Relaxed structures from a DFT study of the intrinsic stacking fault on (111) in a random diamond-cubic Si0.167Ge0.833 alloy

They can include metastable forms and reference structures, such as a clean host or a free molecule. Learned potentials proposed many of the starting structures, and made any amorphous part.

The alloy (Ge120Si24), relaxed in r2SCAN:
144
Lattice="11.953 -6.9011 0 0 13.8021 0 -1.9922 1.1502 19.5562" pbc="T T T"
Ge 7.969 -4.577 0.447
Si 5.984 -1.153 0.432
Ge 2.018 -1.146 0.436
Si 9.971 -1.131 0.39
Ge 0.004 2.311 0.389
Ge 4.011 2.304 0.391
Ge 7.935 2.299 0.405
Ge 5.967 5.714 0.4
Ge 1.95 5.762 0.404
Ge 9.97 5.754 0.411
Ge -0.01 9.16 0.428
Ge 3.994 9.209 0.408
Ge 9.951 -1.143 2.824
Si 7.935 -4.573 2.874
Ge 5.944 -1.175 2.872
Ge 2.026 -1.135 2.904
Ge -0.015 2.304 2.858
Ge 3.988 2.254 2.87
Ge 7.973 2.292 2.874
Ge 5.98 5.747 2.868
Ge 1.991 5.757 2.871
Ge 9.966 5.763 2.876
Si 0.011 9.2 2.857
Ge 4.015 9.218 2.877
Si 5.996 -3.461 3.668
Ge 9.92 -3.454 3.658
Ge 0.01 0.005 3.7
Si 3.995 -0.013 3.722
Ge 7.95 -0.016 3.708
Ge 1.992 3.441 3.679
Ge 5.977 3.441 3.697
Ge 9.997 3.438 3.667
Ge -0.009 6.93 3.672
Ge 3.994 6.909 3.691
Ge 7.962 6.949 3.676
Ge 1.975 10.338 3.674
Ge 9.949 -3.434 6.109
Ge 0.008 0.006 6.149
Si 4.021 0.011 6.1
Si 7.928 -0.001 6.125
Ge 2.003 3.439 6.125
Ge 5.979 3.396 6.142
Ge 9.965 3.445 6.119
Ge -0.01 6.902 6.124
Ge 4.026 6.916 6.144
Ge 7.937 6.926 6.134
Ge 5.981 10.33 6.083
Ge 1.99 10.363 6.123
Ge 3.998 -2.269 6.901
Ge 7.953 -2.276 6.929
Si 5.975 1.104 6.895
Ge 9.91 1.127 6.918
Ge 0.004 4.589 6.937
Ge 3.997 4.595 6.942
Ge 7.965 4.599 6.927
Ge 2.002 8.055 6.94
Si 5.984 8.076 6.941
Ge 9.952 -5.734 6.953
Ge 2.042 1.129 6.957
Ge -0.003 11.498 6.981
Ge 5.958 1.136 9.31
Ge 9.974 -5.718 9.409
Ge 3.966 -2.286 9.362
Ge 7.963 -2.337 9.389
Ge 9.958 1.144 9.365
Si 1.961 1.155 9.371
Ge 0.004 4.549 9.391
Ge 3.981 4.595 9.386
Ge 7.991 4.605 9.376
Ge 1.997 8.059 9.385
Ge 6.018 8.085 9.357
Si 0.005 11.512 9.386
Si 7.985 -4.602 10.214
Ge 5.968 -1.151 10.183
Ge 9.964 -1.165 10.187
Ge 1.955 -1.118 10.172
Si 0.028 2.271 10.181
Ge 3.945 2.268 10.168
Ge 7.948 2.29 10.172
Ge 1.979 5.751 10.197
Ge 5.987 5.763 10.172
Ge 10.002 5.753 10.19
Ge -0.004 9.235 10.178
Ge 3.999 9.212 10.213
Si 7.957 -4.593 12.583
Ge 9.951 -1.16 12.631
Ge 1.989 -1.116 12.639
Ge 5.936 -1.141 12.631
Ge -0.002 2.257 12.603
Ge 3.981 2.26 12.625
Ge 7.963 2.299 12.624
Ge 1.985 5.753 12.643
Ge 5.982 5.769 12.618
Ge 10.006 5.777 12.647
Ge 0.011 9.199 12.631
Si 3.997 9.21 12.623
Ge 9.93 -3.48 13.414
Si 3.974 -0.005 13.427
Ge 7.953 -0.008 13.449
Ge 1.986 3.436 13.439
Ge 5.964 3.454 13.436
Ge 9.966 3.455 13.441
Ge 3.984 6.938 13.427
Ge 7.983 6.945 13.411
Ge 5.982 10.328 13.407
Ge 2.032 10.352 13.417
Si 0.018 0.002 13.47
Ge -0.015 6.895 13.491
Si 0.004 0.008 15.839
Ge 3.972 0.002 15.827
Ge 6.02 -3.432 15.869
Ge 9.964 -3.418 15.88
Ge 7.977 -0.036 15.9
Ge 5.966 3.445 15.887
Ge 9.969 3.43 15.887
Ge 1.948 3.468 15.89
Si -0.011 6.871 15.904
Ge 3.983 6.909 15.879
Ge 7.986 6.917 15.865
Ge 1.995 10.348 15.869
Ge 10.006 -5.75 16.67
Ge 3.998 -2.296 16.684
Si 7.979 -2.305 16.693
Ge 1.963 1.135 16.669
Ge 5.968 1.13 16.7
Ge 9.985 1.117 16.738
Si -0.014 4.632 16.668
Ge 3.968 4.6 16.727
Ge 7.972 4.601 16.686
Ge 1.954 8.031 16.679
Ge 5.986 8.066 16.697
Ge 0.001 11.543 16.669
Ge 9.982 -5.753 19.139
Ge 7.968 -2.26 19.126
Ge 2.037 1.128 19.142
Ge 0.007 4.607 19.1
Ge 1.975 8.048 19.144
Ge -0.01 11.499 19.147
Ge 3.99 -2.26 19.156
Ge 5.967 1.117 19.175
Si 9.924 1.132 19.171
Si 3.984 4.594 19.154
Ge 7.958 4.59 19.154
Ge 5.971 8.061 19.161

The alloy (Ge120Si24), relaxed in r2SCAN:
144
Lattice="11.953 -6.9011 0 0 13.8021 0 0 -2.3004 19.5561" pbc="T T T"
Si 7.979 -4.602 0.428
Si 11.946 -4.593 0.39
Ge 5.988 -1.171 0.418
Ge 9.991 -1.155 0.395
Ge 1.992 -1.144 0.421
Ge 3.999 2.324 0.383
Ge 7.934 2.319 0.397
Ge 11.95 2.271 0.391
Ge 5.975 5.727 0.407
Ge 1.952 5.756 0.439
Ge 4.005 9.205 0.416
Ge 9.962 5.772 0.451
Ge 11.94 -4.59 2.823
Ge 7.94 -4.621 2.869
Ge 1.975 -1.15 2.881
Ge 5.979 -1.201 2.888
Ge 9.975 -1.163 2.868
Ge 3.99 2.313 2.859
Ge 7.969 2.305 2.865
Si 1.995 5.753 2.863
Ge 6.006 5.763 2.878
Si 9.927 5.777 2.877
Ge 0.002 9.206 2.864
Ge 4.015 9.217 2.891
Ge 11.909 -6.901 3.663
Si 5.984 -3.469 3.724
Ge 9.943 -3.466 3.712
Ge 3.984 -0.003 3.682
Ge 7.974 -0.008 3.682
Ge 1.984 3.478 3.662
Ge 5.986 3.46 3.702
Ge 9.956 3.497 3.674
Ge 0.034 6.889 3.678
Ge 3.965 6.888 3.668
Si 7.986 6.892 3.664
Ge 1.999 10.349 3.699
Ge 11.938 -6.88 6.113
Si 6.01 -3.442 6.101
Si 9.918 -3.449 6.127
Ge 7.974 -0.052 6.133
Ge 3.995 -0.005 6.127
Ge 1.982 3.453 6.117
Ge 9.93 3.474 6.132
Ge 0.002 6.898 6.127
Ge 3.981 6.915 6.12
Ge 7.97 6.883 6.081
Ge 1.998 10.354 6.148
Ge 6.017 3.467 6.152
Ge 9.941 -5.723 6.93
Si 7.963 -2.342 6.892
Ge 11.902 -2.321 6.917
Ge 1.995 1.143 6.938
Ge 5.992 1.145 6.943
Ge 9.954 1.151 6.932
Ge 3.991 4.608 6.938
Si 7.977 4.629 6.938
Ge 5.987 8.084 6.904
Ge 4.031 -2.318 6.953
Ge 11.944 4.62 6.951
Ge 1.988 8.048 6.985
Ge 7.948 -2.313 9.309
Ge 9.954 -5.785 9.39
Si 3.952 -2.295 9.369
Ge 11.95 -2.307 9.364
Ge 1.997 1.101 9.392
Ge 5.976 1.143 9.387
Ge 9.982 1.154 9.38
Ge 3.986 4.61 9.383
Ge 8.011 4.636 9.353
Si 1.997 8.061 9.39
Ge 5.957 8.067 9.365
Ge 0.014 11.535 9.406
Ge 7.96 -4.6 10.184
Si 2.02 -1.18 10.179
Ge 5.935 -1.185 10.171
Ge 9.941 -1.164 10.174
Ge 0.004 2.285 10.187
Ge 3.974 2.299 10.195
Ge 7.979 2.315 10.173
Si 9.979 5.748 10.209
Ge 1.988 5.782 10.181
Ge 5.991 5.759 10.208
Ge 0.041 9.202 10.19
Ge 3.947 9.233 10.176
Ge 7.929 -4.593 12.634
Ge 11.947 -4.614 12.631
Ge 1.992 -1.196 12.6
Ge 5.973 -1.194 12.631
Ge 9.956 -1.157 12.626
Ge 3.982 2.3 12.641
Ge 7.976 2.32 12.618
Ge 2.004 5.744 12.633
Si 5.991 5.756 12.618
Si 9.953 5.757 12.577
Ge 0.045 9.225 12.646
Ge 3.98 9.233 12.644
Ge 11.924 -6.934 13.41
Si 5.965 -3.459 13.435
Ge 3.976 -0.013 13.443
Ge 7.958 0.005 13.431
Ge 5.978 3.489 13.429
Ge 9.976 3.495 13.41
Ge 0.005 6.905 13.442
Ge 4.026 6.897 13.414
Ge 7.977 6.873 13.397
Ge 9.948 -3.465 13.456
Ge 1.982 3.44 13.49
Si 2.006 10.354 13.472
Ge 5.963 -3.45 15.837
Si 1.989 10.364 15.842
Ge 9.974 -3.492 15.908
Ge 0.002 0.03 15.875
Ge 3.936 0.022 15.896
Ge 7.959 0 15.879
Si 1.986 3.417 15.902
Ge 5.976 3.463 15.883
Ge 9.977 3.472 15.864
Ge 0.009 6.882 15.888
Ge 3.989 6.891 15.865
Ge 8.015 6.913 15.855
Si 9.97 -5.769 16.695
Ge 3.948 -2.312 16.67
Ge 7.966 -2.315 16.686
Si 1.969 1.182 16.678
Ge 5.96 1.154 16.722
Ge 9.964 1.159 16.684
Ge 0.034 4.567 16.733
Ge 3.945 4.578 16.69
Ge 7.98 4.617 16.704
Ge 5.997 8.042 16.675
Ge 2 8.093 16.659
Ge 0.037 11.508 16.684
Ge 9.958 -5.79 19.133
Ge 3.993 -2.306 19.141
Ge 1.953 1.147 19.116
Si 5.97 1.16 19.147
Ge 6.024 8.026 19.145
Ge 1.998 8.055 19.133
Ge 7.973 -2.301 19.151
Ge 9.952 1.166 19.151
Si 0.001 4.592 19.16
Ge 3.964 4.588 19.16
Ge 7.966 4.632 19.171
Ge 0.004 11.535 19.16

The alloy (Ge120Si24), relaxed in r2SCAN:
144
Lattice="11.953 -6.9011 0 0 13.8021 0 1.9922 1.1502 19.5563" pbc="T T T"
Ge 11.953 -4.575 0.429
Ge 5.999 -1.143 0.422
Si 9.991 -1.137 0.41
Ge 11.952 2.245 0.398
Ge 3.998 2.332 0.381
Ge 7.94 2.3 0.407
Ge 5.961 5.715 0.402
Ge 9.97 5.746 0.409
Si 1.943 5.765 0.403
Ge 3.981 9.191 0.438
Ge 7.985 9.213 0.412
Ge 1.997 12.655 0.422
Ge 1.971 5.757 2.833
Si 11.917 -4.573 2.862
Ge 9.934 -1.173 2.858
Ge 6.006 -1.134 2.895
Ge 3.966 2.306 2.854
Ge 7.968 2.253 2.88
Ge 11.965 2.282 2.87
Ge 5.981 5.753 2.872
Ge 9.972 5.752 2.873
Si 3.994 9.205 2.863
Ge 8.003 9.222 2.88
Ge 1.994 12.662 2.883
Si 9.983 -3.457 3.663
Ge 3.993 0.006 3.697
Si 7.979 -0.017 3.716
Ge 11.93 -0.018 3.72
Ge 1.946 3.445 3.657
Ge 5.972 3.44 3.689
Ge 9.966 3.439 3.685
Ge 3.974 6.928 3.662
Ge 7.982 6.911 3.692
Ge 11.949 6.955 3.681
Ge 2.027 10.338 3.674
Ge 5.96 10.341 3.674
Ge 9.965 -3.47 6.08
Ge 3.991 0.007 6.148
Si 8.004 0.008 6.096
Si 11.907 -0.002 6.132
Ge 5.984 3.438 6.131
Ge 9.964 3.395 6.134
Ge 1.977 3.465 6.109
Ge 3.972 6.901 6.117
Ge 8.009 6.917 6.146
Ge 11.921 6.929 6.137
Ge 1.992 10.346 6.124
Ge 5.973 10.364 6.123
Ge 7.98 -2.27 6.901
Ge 11.934 -2.277 6.931
Si 9.953 1.105 6.896
Ge 3.984 4.589 6.936
Ge 7.981 4.593 6.94
Ge 11.945 4.601 6.927
Ge 1.938 8.027 6.916
Ge 5.982 8.055 6.937
Si 9.966 8.079 6.94
Ge 6.024 1.127 6.958
Ge 1.982 1.167 6.956
Ge 3.979 11.499 6.98
Ge 9.938 1.137 9.312
Ge 7.95 -2.286 9.363
Ge 11.947 -2.337 9.391
Ge 2.005 1.183 9.412
Si 5.945 1.154 9.372
Ge 3.988 4.549 9.389
Ge 7.967 4.593 9.385
Ge 11.974 4.606 9.377
Ge 1.988 8.045 9.363
Ge 5.979 8.059 9.383
Ge 10.001 8.086 9.356
Si 3.989 11.513 9.386
Si 11.97 -4.602 10.215
Ge 9.953 -1.15 10.184
Ge 5.941 -1.119 10.176
Si 4.013 2.271 10.181
Ge 7.927 2.267 10.172
Ge 11.934 2.29 10.169
Ge 1.997 5.736 10.184
Ge 5.965 5.75 10.193
Ge 9.971 5.766 10.173
Ge 3.98 9.235 10.176
Ge 7.984 9.212 10.212
Ge 2.035 12.652 10.191
Si 11.945 -4.592 12.584
Ge 5.976 -1.117 12.644
Ge 9.923 -1.14 12.633
Ge 3.986 2.257 12.602
Ge 7.965 2.261 12.631
Ge 11.951 2.3 12.621
Ge 1.989 5.741 12.626
Ge 5.973 5.754 12.639
Ge 9.968 5.772 12.619
Ge 3.998 9.198 12.629
Si 7.985 9.21 12.622
Ge 2.04 12.675 12.647
Ge 9.969 -3.474 13.408
Si 7.96 -0.005 13.436
Ge 11.943 -0.009 13.441
Ge 1.965 3.422 13.411
Ge 5.968 3.44 13.444
Ge 9.95 3.456 13.43
Ge 7.968 6.94 13.429
Ge 11.97 6.944 13.411
Ge 6.018 10.348 13.416
Ge 2 10.353 13.444
Si 4.001 0.002 13.471
Ge 3.974 6.895 13.488
Si 3.983 0.01 15.84
Ge 7.956 0.002 15.839
Ge 10.006 -3.433 15.871
Ge 11.969 -0.036 15.888
Ge 9.951 3.447 15.878
Ge 1.997 3.486 15.877
Ge 5.928 3.474 15.896
Si 3.976 6.871 15.9
Ge 7.963 6.909 15.883
Ge 11.971 6.915 15.863
Ge 2.002 10.327 15.892
Ge 5.978 10.342 15.866
Ge 7.979 -2.304 16.684
Si 11.968 -2.301 16.689
Ge 5.941 1.141 16.668
Ge 9.966 1.132 16.686
Ge 2.033 1.159 16.674
Si 3.964 4.639 16.68
Ge 7.955 4.599 16.727
Ge 11.956 4.6 16.684
Ge 2.02 8.01 16.742
Ge 5.933 8.029 16.694
Ge 9.97 8.061 16.693
Ge 3.99 11.541 16.665
Ge 11.96 -2.256 19.12
Ge 2.002 1.165 19.144
Ge 5.985 1.156 19.138
Ge 3.976 4.652 19.119
Ge 3.98 11.497 19.141
Ge 7.967 -2.303 19.155
Ge 10.004 1.135 19.152
Si 7.971 4.595 19.154
Ge 11.949 4.586 19.15
Si 1.987 8.009 19.179
Ge 5.924 8.025 19.167
Ge 9.955 8.047 19.154

The alloy (Ge120Si24), relaxed in r2SCAN:
144
Lattice="11.953 -6.9011 0 0 13.8021 0 0 -2.3004 19.5556" pbc="T T T"
Ge 9.959 -5.73 0.434
Ge 4.003 -2.307 0.403
Si 7.977 -2.306 0.395
Si 11.942 -2.275 0.374
Ge 9.991 1.112 0.37
Ge 1.984 1.171 0.372
Ge 5.981 1.18 0.374
Ge 3.999 4.581 0.373
Ge 7.939 4.583 0.379
Ge 1.961 8.026 0.415
Ge 5.983 8.07 0.408
Ge -0.001 11.496 0.392
Ge 7.942 -2.336 2.826
Ge 11.938 -2.309 2.81
Ge 1.98 1.148 2.836
Ge 9.971 1.149 2.841
Ge 5.979 1.164 2.846
Ge 3.985 4.611 2.844
Ge 7.968 4.651 2.846
Si 1.992 8.052 2.843
Si 9.928 -5.762 2.868
Ge 4.021 -2.338 2.873
Ge 6.007 8.081 2.885
Ge 0.005 11.498 2.856
Ge 11.913 -6.885 3.653
Ge 9.946 -3.487 3.685
Si 5.991 -3.45 3.707
Ge 3.982 -0.013 3.663
Ge 7.974 -0.021 3.656
Ge 1.989 3.452 3.659
Ge 5.989 3.475 3.685
Ge 9.95 3.461 3.67
Ge 0.035 6.909 3.653
Ge 3.966 6.932 3.651
Si 7.989 6.925 3.653
Ge 1.999 10.315 3.67
Ge 11.94 -6.885 6.119
Si 6.012 -3.436 6.104
Si 9.917 -3.449 6.123
Ge 7.971 -0.056 6.127
Ge 3.992 -0.008 6.127
Ge 1.981 3.451 6.128
Ge 9.927 3.466 6.141
Ge 0.001 6.897 6.123
Ge 3.981 6.922 6.121
Ge 7.973 6.886 6.087
Ge 2 10.346 6.142
Ge 6.017 3.47 6.153
Ge 9.944 -5.721 6.938
Si 7.964 -2.343 6.899
Ge 11.899 -2.323 6.92
Ge 1.995 1.139 6.949
Ge 5.99 1.144 6.941
Ge 9.951 1.143 6.939
Ge 3.991 4.611 6.942
Si 7.976 4.628 6.944
Ge 5.988 8.088 6.913
Ge 4.028 -2.321 6.958
Ge 11.944 4.612 6.953
Ge 1.986 8.045 6.992
Ge 7.949 -2.311 9.315
Ge 9.955 -5.783 9.397
Si 3.949 -2.294 9.373
Ge 11.949 -2.305 9.369
Ge 1.997 1.1 9.402
Ge 5.975 1.144 9.387
Ge 9.98 1.152 9.387
Ge 3.988 4.614 9.387
Ge 8.011 4.636 9.359
Si 1.996 8.062 9.395
Ge 5.958 8.069 9.372
Ge 0.014 11.533 9.41
Ge 7.961 -4.597 10.19
Si 2.019 -1.18 10.187
Ge 5.934 -1.182 10.172
Ge 9.941 -1.162 10.182
Ge 0.005 2.288 10.194
Ge 3.975 2.303 10.197
Ge 7.978 2.315 10.177
Ge 1.988 5.786 10.184
Ge 5.993 5.763 10.216
Si 9.98 5.751 10.214
Ge 0.04 9.202 10.196
Ge 3.946 9.236 10.181
Ge 7.93 -4.59 12.639
Ge 11.948 -4.61 12.637
Ge 1.989 -1.194 12.609
Ge 5.971 -1.19 12.631
Ge 9.957 -1.154 12.633
Ge 3.983 2.303 12.644
Ge 7.973 2.319 12.623
Ge 2.005 5.748 12.636
Si 5.993 5.759 12.626
Si 9.953 5.759 12.582
Ge 3.98 9.236 12.648
Ge 0.044 9.224 12.652
Ge 11.922 -6.932 13.419
Si 5.965 -3.456 13.435
Ge 3.975 -0.012 13.448
Ge 7.956 0.002 13.439
Ge 5.978 3.489 13.434
Ge 9.975 3.493 13.411
Ge 0.007 6.902 13.45
Ge 4.027 6.899 13.419
Ge 7.979 6.876 13.408
Ge 9.949 -3.463 13.46
Ge 1.984 3.444 13.493
Si 2.005 10.352 13.477
Ge 5.961 -3.449 15.836
Si 1.986 10.359 15.848
Ge 9.977 -3.491 15.912
Ge 0 0.031 15.886
Ge 3.935 0.02 15.901
Ge 7.956 -0.01 15.889
Si 1.99 3.42 15.906
Ge 5.974 3.458 15.887
Ge 9.974 3.463 15.863
Ge 0.011 6.875 15.897
Ge 3.99 6.893 15.87
Ge 8.016 6.916 15.87
Si 9.972 -5.76 16.705
Ge 3.945 -2.313 16.669
Ge 7.966 -2.325 16.695
Ge 5.96 1.149 16.724
Ge 9.963 1.149 16.68
Si 1.97 1.186 16.677
Ge 0.036 4.561 16.741
Ge 3.95 4.583 16.693
Ge 7.979 4.613 16.697
Ge 5.994 8.05 16.675
Ge 1.999 8.089 16.667
Ge 0.031 11.505 16.678
Ge 9.962 -5.714 19.125
Ge 3.981 -2.297 19.123
Ge 7.966 -2.337 19.147
Ge 9.956 1.134 19.126
Ge 1.953 1.186 19.093
Si 5.971 1.151 19.129
Ge 3.984 4.603 19.144
Ge 7.974 4.604 19.141
Ge 11.946 4.603 19.131
Ge 2 8.041 19.124
Ge 6.02 8.073 19.126
Si 0.01 4.561 19.154

The alloy (Ge120Si24), relaxed in r2SCAN:
144
Lattice="11.953 -6.9011 0 0 13.8021 0 1.9922 1.1502 19.5562" pbc="T T T"
Si 7.989 -2.291 0.402
Si 11.943 -2.271 0.377
Ge 9.986 1.104 0.382
Ge 1.986 1.171 0.376
Ge 5.988 1.169 0.384
Ge 3.999 4.579 0.366
Ge 7.941 4.579 0.384
Ge 11.948 4.599 0.393
Ge 1.955 8.022 0.427
Ge 5.978 8.062 0.387
Ge 9.966 8.081 0.42
Ge 3.993 11.503 0.386
Ge 8.011 -2.285 2.841
Ge 11.92 -2.314 2.815
Ge 1.989 1.153 2.844
Ge 3.979 4.597 2.833
Si 9.963 8.098 2.848
Ge 3.984 11.494 2.847
Ge 6.016 1.126 2.862
Ge 9.942 1.121 2.859
Ge 7.971 4.615 2.852
Ge 11.945 4.605 2.857
Si 1.969 8.041 2.861
Ge 5.977 8.06 2.853
Si 9.964 -3.471 3.639
Ge 3.987 -0.003 3.676
Si 7.985 -0.013 3.696
Ge 11.962 -0.006 3.698
Ge 5.98 3.448 3.674
Ge 9.954 3.435 3.669
Ge 1.978 3.456 3.653
Ge 3.954 6.915 3.652
Ge 8.009 6.938 3.66
Ge 11.916 6.932 3.663
Ge 1.99 10.319 3.659
Ge 5.994 10.369 3.663
Ge 9.963 -3.47 6.077
Ge 3.99 0.002 6.146
Si 8.002 0.008 6.098
Si 11.912 0 6.132
Ge 5.985 3.442 6.134
Ge 9.96 3.395 6.136
Ge 1.98 3.467 6.118
Ge 3.972 6.9 6.125
Ge 8.016 6.921 6.137
Ge 11.917 6.923 6.138
Ge 1.987 10.343 6.127
Ge 5.983 10.373 6.127
Ge 7.985 -2.266 6.917
Ge 11.934 -2.276 6.933
Si 9.954 1.104 6.897
Ge 7.981 4.598 6.942
Ge 11.941 4.598 6.939
Ge 1.94 8.026 6.931
Ge 5.987 8.059 6.935
Si 9.967 8.08 6.946
Ge 6.023 1.128 6.961
Ge 1.981 1.164 6.956
Ge 3.987 4.59 6.952
Ge 3.978 11.496 6.981
Ge 9.938 1.136 9.314
Ge 7.952 -2.285 9.376
Ge 11.945 -2.337 9.393
Ge 2.004 1.181 9.412
Si 5.942 1.154 9.375
Ge 3.988 4.549 9.403
Ge 7.966 4.596 9.388
Ge 11.971 4.604 9.387
Ge 1.989 8.044 9.375
Ge 5.981 8.06 9.382
Ge 10.001 8.086 9.361
Si 3.987 11.51 9.387
Si 11.968 -4.604 10.217
Ge 5.937 -1.12 10.178
Ge 9.953 -1.15 10.192
Si 4.01 2.268 10.187
Ge 7.925 2.268 10.172
Ge 11.93 2.287 10.178
Ge 1.994 5.734 10.192
Ge 5.965 5.752 10.199
Ge 9.968 5.765 10.179
Ge 3.981 9.234 10.182
Ge 7.983 9.21 10.219
Ge 2.033 12.65 10.194
Si 11.943 -4.595 12.585
Ge 5.972 -1.117 12.646
Ge 9.923 -1.141 12.641
Ge 3.982 2.255 12.609
Ge 7.962 2.261 12.631
Ge 11.947 2.297 12.629
Ge 1.985 5.739 12.635
Ge 5.974 5.755 12.645
Ge 9.964 5.769 12.624
Ge 3.999 9.199 12.636
Si 7.984 9.208 12.629
Ge 2.037 12.674 12.65
Ge 9.971 -3.476 13.412
Si 7.957 -0.005 13.433
Ge 1.961 3.42 13.418
Ge 5.967 3.441 13.447
Ge 9.948 3.454 13.438
Ge 7.97 6.94 13.439
Ge 11.968 6.943 13.412
Ge 1.999 10.353 13.446
Ge 6.021 10.352 13.424
Si 3.999 0.001 13.477
Ge 11.943 -0.009 13.457
Ge 3.974 6.895 13.491
Si 3.982 0.009 15.848
Ge 7.955 0.005 15.835
Ge 10.01 -3.434 15.874
Ge 11.971 -0.036 15.906
Ge 9.95 3.445 15.887
Ge 1.993 3.484 15.885
Ge 5.928 3.476 15.9
Si 3.979 6.873 15.903
Ge 7.967 6.91 15.894
Ge 11.97 6.913 15.865
Ge 2.004 10.327 15.893
Ge 5.985 10.349 15.876
Ge 7.991 -2.296 16.686
Si 11.966 -2.304 16.7
Ge 5.94 1.143 16.666
Ge 9.96 1.129 16.687
Ge 2.026 1.154 16.675
Si 3.961 4.638 16.677
Ge 7.953 4.597 16.729
Ge 11.957 4.597 16.684
Ge 2.027 8.015 16.742
Ge 5.937 8.035 16.689
Ge 9.975 8.063 16.699
Ge 3.989 11.538 16.668
Ge 8.018 -2.272 19.142
Ge 11.957 -2.255 19.118
Ge 9.961 1.116 19.134
Ge 1.989 1.154 19.127
Ge 5.975 1.16 19.118
Ge 3.943 4.636 19.095
Si 7.965 4.594 19.137
Ge 11.948 4.578 19.133
Ge 5.967 8.052 19.139
Ge 9.971 8.052 19.143
Ge 3.985 11.488 19.126
Si 1.999 8.013 19.157

The alloy (Ge120Si24), relaxed in r2SCAN:
144
Lattice="11.953 -6.9011 0 0 13.8021 0 -1.9922 1.1502 19.5561" pbc="T T T"
Ge 9.969 -5.733 0.423
Ge 4 -2.291 0.413
Si 7.978 -2.299 0.393
Ge 9.987 1.107 0.376
Ge 1.994 1.164 0.387
Ge 5.973 1.171 0.386
Si -0.003 4.628 0.362
Ge 3.999 4.584 0.372
Ge 7.936 4.577 0.383
Ge 1.962 8.026 0.421
Ge 5.977 8.071 0.381
Ge -0.004 11.498 0.386
Ge 7.943 -2.326 2.824
Ge 9.959 1.135 2.85
Ge 0.002 4.594 2.79
Ge 3.984 4.615 2.843
Ge 5.973 8.101 2.846
Ge 0.003 11.503 2.847
Si 9.971 -5.752 2.851
Ge 4.013 -2.282 2.89
Ge 2.023 1.127 2.861
Ge 5.94 1.131 2.864
Ge 7.961 4.609 2.851
Si 1.991 8.057 2.852
Ge 9.961 -3.477 3.636
Si 5.979 -3.441 3.661
Ge -0.017 0.014 3.667
Si 3.983 -0.005 3.712
Ge 7.954 -0.02 3.698
Ge 1.995 3.445 3.655
Ge 5.969 3.448 3.682
Ge 9.961 3.449 3.664
Ge 0.032 6.902 3.655
Ge 3.969 6.936 3.659
Ge 7.987 6.937 3.659
Ge 1.999 10.329 3.661
Ge 9.956 -3.438 6.107
Ge 0.003 0.004 6.14
Si 4.014 0.013 6.11
Si 7.923 -0.001 6.131
Ge 1.998 3.444 6.121
Ge 5.975 3.399 6.146
Ge 9.954 3.446 6.129
Ge -0.002 6.894 6.126
Ge 4.021 6.922 6.135
Ge 7.941 6.923 6.135
Ge 5.98 10.336 6.09
Ge 1.993 10.362 6.128
Ge 3.995 -2.266 6.918
Ge 7.957 -2.276 6.931
Si 5.97 1.106 6.903
Ge 9.911 1.124 6.917
Ge 3.992 4.6 6.941
Ge 7.957 4.6 6.944
Si 5.983 8.077 6.935
Ge 9.953 -5.736 6.961
Ge 2.033 1.133 6.959
Ge 0.003 4.587 6.95
Ge 2.002 8.056 6.951
Ge -0.007 11.497 6.979
Ge 5.957 1.136 9.318
Ge 9.975 -5.72 9.415
Ge 3.967 -2.285 9.376
Ge 7.966 -2.338 9.391
Ge 9.961 1.142 9.366
Si 1.957 1.156 9.374
Ge 0.005 4.548 9.403
Ge 3.98 4.596 9.386
Ge 7.988 4.604 9.39
Ge 1.998 8.06 9.394
Ge 6.018 8.083 9.353
Si 0.006 11.512 9.386
Si 7.986 -4.605 10.214
Ge 5.973 -1.151 10.19
Ge 9.967 -1.166 10.192
Ge 1.955 -1.118 10.178
Si 0.028 2.268 10.19
Ge 3.943 2.268 10.171
Ge 7.952 2.286 10.178
Ge 1.982 5.75 10.202
Ge 10.004 5.75 10.194
Ge 5.985 5.764 10.179
Ge -0.002 9.235 10.181
Ge 4.004 9.209 10.219
Si 7.959 -4.595 12.584
Ge 9.954 -1.161 12.636
Ge 1.988 -1.116 12.645
Ge 5.94 -1.142 12.64
Ge -0.002 2.255 12.611
Ge 3.979 2.261 12.629
Ge 7.966 2.296 12.632
Ge 1.99 5.752 12.647
Ge 5.981 5.769 12.624
Ge 10.007 5.773 12.649
Ge 0.014 9.198 12.635
Si 4.002 9.208 12.629
Ge 9.928 -3.48 13.418
Si 3.973 -0.004 13.431
Ge 1.982 3.439 13.448
Ge 5.963 3.454 13.437
Ge 9.968 3.454 13.45
Ge 3.984 6.939 13.438
Ge 7.983 6.944 13.412
Ge 5.985 10.327 13.413
Ge 2.034 10.351 13.418
Si 0.013 0 13.476
Ge 7.956 -0.01 13.461
Ge -0.011 6.894 13.492
Si -0.006 0.008 15.845
Ge 3.968 0.006 15.831
Ge 6.021 -3.433 15.876
Ge 9.959 -3.417 15.885
Ge 7.982 -0.036 15.913
Ge 5.962 3.445 15.887
Ge 9.972 3.429 15.897
Ge 1.942 3.472 15.9
Si -0.007 6.871 15.904
Ge 3.98 6.909 15.892
Ge 7.983 6.915 15.865
Ge 1.996 10.348 15.869
Ge 9.996 -5.745 16.676
Ge 3.999 -2.295 16.677
Si 7.979 -2.306 16.706
Ge 1.953 1.139 16.662
Ge 5.971 1.131 16.694
Ge 9.996 1.116 16.74
Si -0.022 4.634 16.678
Ge 3.966 4.597 16.73
Ge 7.97 4.599 16.682
Ge 1.952 8.034 16.686
Ge 5.988 8.063 16.699
Ge 0.008 11.541 16.672
Ge 9.964 -5.748 19.128
Ge 4.024 -2.269 19.13
Ge 7.972 -2.261 19.124
Ge 5.969 1.117 19.146
Ge 1.989 1.155 19.112
Ge -0.034 4.63 19.096
Si 3.976 4.595 19.137
Ge 7.961 4.58 19.129
Ge 1.986 8.053 19.134
Ge 5.984 8.051 19.144
Ge 0.01 11.494 19.132
Si 9.971 1.114 19.154
